Relaxed structures: Pm-3m LaAlO3(110) on I-42d CuGaSe2(110)

2 cells of LaAlO3(110) on 1 of CuGaSe2(110), with [1-1-1] along [1-11]; the film is strained by +4.8% and +3.4% in the plane and −1.8% along its normal. The learned potential PET-MAD placed the film on the substrate, for up to three pairs of terminations. DFT then relaxed up to 6 Å on each side of the interface, with the rest of the substrate held and the rest of the film rigid, and the same atoms of each slab alone.

The interface (14 Al, 12 Cu, 12 Ga, 14 La, 42 O and 24 Se atoms), relaxed in r2SCAN+rVV10:
118
Lattice="6.7912 0 0 -2.1829 6.4309 0 0 0 56" pbc="T T F"
Se 3.39 2.473 7.235
Se -1.146 5.7 7.576
Ga 3.076 0.388 8.155
Cu 5.298 3.41 8.18
Cu 2.5 3.028 9.376
Ga 6.724 0.004 9.574
Se 0.098 2.423 9.589
Se 2.306 5.522 9.585
Se 3.437 2.401 11.52
Ga -1.067 3.226 11.544
Cu 1.205 6.423 11.53
Se -1.071 5.647 11.564
Cu 0 0 13.523
Se 0.021 2.399 13.539
Ga 2.304 3.215 13.523
Se 2.343 5.639 13.508
Ga 3.396 0 15.501
Se 3.435 2.424 15.516
Cu -1.091 3.215 15.501
Se -1.07 5.615 15.486
Ga 0 0 17.479
Se 0.039 2.424 17.464
Cu 2.304 3.215 17.479
Se 2.326 5.615 17.494
Se 3.417 2.399 19.442
Cu 3.396 0 19.457
Ga -1.091 3.215 19.457
Se -1.052 5.639 19.472
Cu 0 0 21.435
Se 0.021 2.399 21.45
Ga 2.304 3.215 21.435
Se 2.343 5.639 21.419
Ga 3.396 0 23.413
Se 3.435 2.424 23.428
Cu -1.091 3.215 23.413
Se -1.07 5.615 23.397
Se 0.047 2.415 25.359
Cu 2.303 3.221 25.382
Se 2.32 5.611 25.405
Ga 4.606 6.417 25.398
Se 3.436 2.353 27.31
Ga -1.088 3.213 27.336
Se -1.07 5.632 27.401
Cu 1.211 6.377 27.389
Ga 2.367 3.266 29.24
Se 0.041 2.389 29.318
Se 2.269 5.651 29.392
Cu 4.557 6.373 29.408
O 3.107 2.595 30.837
O -1.202 5.665 31.02
La 2.977 0.21 31.921
La 5.404 3.417 31.958
Al 6.63 0.017 32.204
Al 2.164 3.299 32.233
O 0.944 1.714 32.262
O 3.349 4.837 32.333
O 5.284 0.983 33.025
O 0.813 4.272 33.017
O 3.133 2.507 33.518
O -1.346 5.832 33.601
Al 4.377 1.652 34.621
O 5.562 3.263 34.62
Al -0.1 4.906 34.65
O 3.256 0.04 34.702
La 0.988 1.662 34.709
La 3.325 4.875 34.732
O 5.608 0.804 35.856
O 1.107 4.008 35.856
O 3.372 2.421 36.06
O -1.129 5.591 36.096
La 3.244 0.053 37.293
Al 6.64 0.053 37.293
O 1 1.661 37.293
Al 2.152 3.268 37.293
La 5.548 3.268 37.293
O 3.304 4.876 37.293
O 5.518 0.857 38.604
O 3.274 2.465 38.604
O 1.031 4.072 38.604
O -1.213 5.68 38.604
O 3.244 0.053 39.914
La 1 1.661 39.914
Al 4.396 1.661 39.914
O 5.548 3.268 39.914
Al -0.091 4.876 39.914
La 3.304 4.876 39.914
O 5.518 0.857 41.225
O 3.274 2.465 41.225
O 1.031 4.072 41.225
O -1.213 5.68 41.225
La 3.244 0.053 42.535
Al 6.64 0.053 42.535
O 1 1.661 42.535
Al 2.152 3.268 42.535
La 5.548 3.268 42.535
O 3.304 4.876 42.535
O 3.391 2.378 43.72
O -1.096 5.594 43.72
O 5.612 0.789 43.962
O 1.124 4.005 43.962
La 0.955 1.698 45.143
La 3.259 4.914 45.143
O 3.283 0.024 45.173
Al 4.394 1.663 45.168
O 5.587 3.239 45.173
Al -0.093 4.878 45.168
O 3.145 2.554 46.215
O -1.343 5.769 46.215
O 5.394 0.942 46.745
O 0.907 4.157 46.745
Al 2.257 3.198 47.648
Al 4.561 6.413 47.648
O 0.994 1.663 47.68
O 3.299 4.879 47.68
La 3.062 0.192 47.847
La 5.367 3.407 47.847
O 3.435 2.349 48.764
O -1.052 5.564 48.764

The strained slab of Pm-3m LaAlO3(110) alone (14 Al, 14 La and 42 O atoms), relaxed in r2SCAN+rVV10:
70
Lattice="6.7912 0 0 -2.1829 6.4309 0 0 0 30.72" pbc="T T F"
O 3.454 2.325 6.518
O -1.034 5.541 6.518
La 3.097 0.146 7.419
La 5.402 3.362 7.419
O 0.982 1.664 7.569
Al 2.27 3.173 7.615
O 3.286 4.879 7.569
Al 4.574 6.388 7.615
O 5.399 0.932 8.517
O 0.912 4.147 8.517
O 3.145 2.548 9.056
O -1.342 5.763 9.056
O 3.285 0.014 10.082
Al 4.401 1.647 10.099
La 0.972 1.67 10.129
O 5.589 3.229 10.082
Al -0.086 4.862 10.099
La 3.276 4.886 10.129
O 5.619 0.773 11.304
O 1.132 3.989 11.304
O 3.4 2.364 11.544
O -1.087 5.579 11.544
La 3.252 0.037 12.74
Al 6.647 0.037 12.74
O 1.008 1.644 12.74
Al 2.16 3.252 12.74
La 5.556 3.252 12.74
O 3.312 4.86 12.74
O 5.526 0.841 14.05
O 3.282 2.448 14.05
O 1.038 4.056 14.05
O -1.205 5.664 14.05
O 3.252 0.037 15.36
La 1.008 1.644 15.36
Al 4.404 1.644 15.36
O 5.556 3.252 15.36
Al -0.083 4.86 15.36
La 3.312 4.86 15.36
O 5.526 0.841 16.671
O 3.282 2.448 16.671
O 1.038 4.056 16.671
O -1.205 5.664 16.671
La 3.252 0.037 17.981
Al 6.647 0.037 17.981
O 1.008 1.644 17.981
Al 2.16 3.252 17.981
La 5.556 3.252 17.981
O 3.312 4.86 17.981
O 3.399 2.362 19.167
O -1.088 5.577 19.167
O 5.619 0.773 19.408
O 1.132 3.989 19.408
O 3.291 0.007 20.619
Al 4.402 1.646 20.614
La 0.963 1.682 20.589
O 5.595 3.223 20.619
Al -0.086 4.862 20.614
La 3.267 4.897 20.589
O 3.152 2.538 21.662
O -1.335 5.753 21.662
O 5.402 0.926 22.192
O 0.915 4.141 22.192
O 1.002 1.647 23.127
Al 2.264 3.181 23.094
O 3.306 4.862 23.127
Al 4.569 6.397 23.094
La 3.07 0.176 23.293
La 5.374 3.391 23.293
O 3.443 2.332 24.21
O -1.044 5.548 24.21
